Relaxed structures from a DFT study of Hf(HBr)NBr adsorbed on Hf/N-terminated HfN(100)

They can include metastable forms and reference structures, such as a clean host or a free molecule. Learned potentials proposed many of the starting structures, and made any amorphous part.

A slab (Br2HHf41N41), relaxed in rev-vdW-DF2 with the first 40 atoms held:
85
Lattice="10.1277 0 0 0 10.1277 0 0 0 25" pbc="T T F"
N 0.01 0 6
Hf 5.074 0 6
N 3.048 1.013 6
Hf 8.112 1.013 6
Hf 1.023 2.026 6
N 6.087 2.026 6
Hf 4.061 3.038 6
N 9.125 3.038 6
N 2.035 4.051 6
Hf 7.099 4.051 6
Hf 0.01 5.064 6
N 5.074 5.064 6
Hf 3.048 6.077 6
N 8.112 6.077 6
N 1.023 7.089 6
Hf 6.087 7.089 6
N 4.061 8.102 6
Hf 9.125 8.102 6
Hf 2.035 9.115 6
N 7.099 9.115 6
Hf 0.01 0 8.265
N 5.074 0 8.265
Hf 3.048 1.013 8.265
N 8.112 1.013 8.265
N 1.023 2.026 8.265
Hf 6.087 2.026 8.265
N 4.061 3.038 8.265
Hf 9.125 3.038 8.265
Hf 2.035 4.051 8.265
N 7.099 4.051 8.265
N 0.01 5.064 8.265
Hf 5.074 5.064 8.265
N 3.048 6.077 8.265
Hf 8.112 6.077 8.265
Hf 1.023 7.089 8.265
N 6.087 7.089 8.265
Hf 4.061 8.102 8.265
N 9.125 8.102 8.265
N 2.035 9.115 8.265
Hf 7.099 9.115 8.265
Hf 8.114 1.013 10.507
Hf 1.037 2.047 10.511
Hf 4.039 3.075 10.519
Hf 7.084 4.065 10.525
Hf 0.049 5.064 10.521
Hf 6.058 7.076 10.526
Hf 9.141 8.087 10.528
Hf 2.043 9.086 10.524
Hf 5.062 10.111 10.523
N 0.014 0.006 10.563
N 3.049 1.016 10.559
N 6.077 2.023 10.559
N 9.124 3.042 10.563
N 2.036 4.053 10.584
N 5.065 5.065 10.568
Hf 3.044 6.069 10.621
N 8.117 6.077 10.565
N 1.027 7.082 10.569
N 4.056 8.092 10.563
N 7.103 9.111 10.551
Hf 10.126 0.008 12.702
Hf 3.055 0.996 12.699
Hf 6.092 2.004 12.699
Hf 9.096 3.033 12.702
Hf 8.108 6.08 12.708
Hf 7.11 9.115 12.702
N 5.09 0.036 12.811
N 8.115 1.011 12.842
N 1.006 1.997 12.804
N 4.077 3.003 12.758
Hf 5.146 5.036 12.809
N 10.103 5.052 12.76
Hf 0.959 7.134 12.809
N 6.106 7.096 12.8
Hf 4.108 8.183 12.801
N 2.019 9.135 12.798
N 7.112 4.044 12.862
N 3.057 6.088 12.852
N 9.111 8.103 12.868
Hf 1.998 3.976 13.078
N 2.165 4.322 15.001
Hf 3.032 6.037 14.973
Br 4.244 8.455 15.606
Br 2.777 5.466 17.786
H 3.317 6.529 18.612

A slab (Br2HHf41N41), relaxed in rev-vdW-DF2 with the first 40 atoms held:
85
Lattice="10.1277 0 0 0 10.1277 0 0 0 25" pbc="T T F"
N 0.01 0 6
Hf 5.074 0 6
N 3.048 1.013 6
Hf 8.112 1.013 6
Hf 1.023 2.026 6
N 6.087 2.026 6
Hf 4.061 3.038 6
N 9.125 3.038 6
N 2.035 4.051 6
Hf 7.099 4.051 6
Hf 0.01 5.064 6
N 5.074 5.064 6
Hf 3.048 6.077 6
N 8.112 6.077 6
N 1.023 7.089 6
Hf 6.087 7.089 6
N 4.061 8.102 6
Hf 9.125 8.102 6
Hf 2.035 9.115 6
N 7.099 9.115 6
Hf 0.01 0 8.265
N 5.074 0 8.265
Hf 3.048 1.013 8.265
N 8.112 1.013 8.265
N 1.023 2.026 8.265
Hf 6.087 2.026 8.265
N 4.061 3.038 8.265
Hf 9.125 3.038 8.265
Hf 2.035 4.051 8.265
N 7.099 4.051 8.265
N 0.01 5.064 8.265
Hf 5.074 5.064 8.265
N 3.048 6.077 8.265
Hf 8.112 6.077 8.265
Hf 1.023 7.089 8.265
N 6.087 7.089 8.265
Hf 4.061 8.102 8.265
N 9.125 8.102 8.265
N 2.035 9.115 8.265
Hf 7.099 9.115 8.265
Hf 8.107 0.994 10.517
Hf 1.016 2.024 10.527
Hf 4.059 3.037 10.511
Hf 7.114 4.077 10.508
Hf 10.119 5.098 10.525
Hf 3.032 6.089 10.524
Hf 6.124 7.096 10.521
Hf 2.013 9.103 10.52
Hf 5.086 10.118 10.521
N 3.047 1.007 10.55
N 6.088 2.037 10.559
N 9.122 3.045 10.559
N 2.029 4.056 10.559
N 5.071 5.069 10.56
N 8.11 6.073 10.582
N 1.019 7.09 10.563
N 4.068 8.102 10.563
Hf 9.116 8.082 10.63
N 7.107 9.109 10.582
N 0.001 10.119 10.574
Hf 0.029 0.075 12.743
Hf 3.056 1.017 12.701
Hf 6.075 2.037 12.703
Hf 9.126 3.029 12.699
Hf 2.035 4.035 12.703
Hf 5.045 5.06 12.698
Hf 4.057 8.109 12.704
N 8.106 1.047 12.796
N 4.06 3.039 12.846
N 7.079 4.028 12.799
N 0.021 5.047 12.777
N 3.069 6.068 12.813
Hf 1.096 7.086 12.797
N 6.044 7.085 12.758
N 2.043 9.137 12.795
Hf 7.054 9.177 12.813
N 5.059 0.008 12.852
N 1.023 2.042 12.863
N 9.138 8.092 12.911
Hf 8.062 6.009 13.025
N 8.127 6.329 14.995
Hf 8.955 8.002 15.076
Br 1.342 7.277 15.605
Br 7.192 9.617 16.222
H 7.104 9.571 17.889

A slab (Br2HHf41N41), relaxed in rev-vdW-DF2 with the first 40 atoms held:
85
Lattice="10.1277 0 0 0 10.1277 0 0 0 25" pbc="T T F"
N 0.01 0 6
Hf 5.074 0 6
N 3.048 1.013 6
Hf 8.112 1.013 6
Hf 1.023 2.026 6
N 6.087 2.026 6
Hf 4.061 3.038 6
N 9.125 3.038 6
N 2.035 4.051 6
Hf 7.099 4.051 6
Hf 0.01 5.064 6
N 5.074 5.064 6
Hf 3.048 6.077 6
N 8.112 6.077 6
N 1.023 7.089 6
Hf 6.087 7.089 6
N 4.061 8.102 6
Hf 9.125 8.102 6
Hf 2.035 9.115 6
N 7.099 9.115 6
Hf 0.01 0 8.265
N 5.074 0 8.265
Hf 3.048 1.013 8.265
N 8.112 1.013 8.265
N 1.023 2.026 8.265
Hf 6.087 2.026 8.265
N 4.061 3.038 8.265
Hf 9.125 3.038 8.265
Hf 2.035 4.051 8.265
N 7.099 4.051 8.265
N 0.01 5.064 8.265
Hf 5.074 5.064 8.265
N 3.048 6.077 8.265
Hf 8.112 6.077 8.265
Hf 1.023 7.089 8.265
N 6.087 7.089 8.265
Hf 4.061 8.102 8.265
N 9.125 8.102 8.265
N 2.035 9.115 8.265
Hf 7.099 9.115 8.265
Hf 5.096 0.012 10.52
Hf 0.985 2.019 10.521
Hf 4.078 3.026 10.524
Hf 7.118 4.017 10.525
Hf 10.123 5.038 10.508
Hf 3.05 6.078 10.51
Hf 6.093 7.091 10.527
Hf 9.13 8.121 10.517
Hf 2.023 9.124 10.52
N 0.002 0.006 10.582
N 3.041 1.013 10.563
Hf 8.121 1.032 10.63
N 6.091 2.025 10.562
N 9.127 3.042 10.582
N 2.038 4.046 10.56
N 5.081 5.059 10.559
N 8.116 6.071 10.559
N 1.021 7.078 10.559
N 4.063 8.108 10.55
N 7.108 9.124 10.574
Hf 3.052 1.006 12.704
Hf 2.064 4.055 12.698
Hf 5.075 5.08 12.703
Hf 8.111 6.086 12.699
Hf 1.034 7.078 12.703
Hf 4.053 8.098 12.701
Hf 7.081 9.04 12.743
N 1.065 2.03 12.758
Hf 6.013 2.03 12.797
N 4.04 3.047 12.813
N 7.089 4.068 12.778
N 0.031 5.087 12.799
N 3.049 6.076 12.846
N 9.132 8.068 12.796
Hf 0.055 10.065 12.814
N 5.067 10.106 12.795
N 8.098 1.023 12.911
N 6.086 7.073 12.863
N 2.05 9.107 12.852
Hf 9.176 3.106 13.025
N 9.112 2.784 14.995
Hf 8.281 1.112 15.074
Br 5.767 1.837 15.606
Br 10.032 9.608 16.218
H 10.121 9.636 17.886
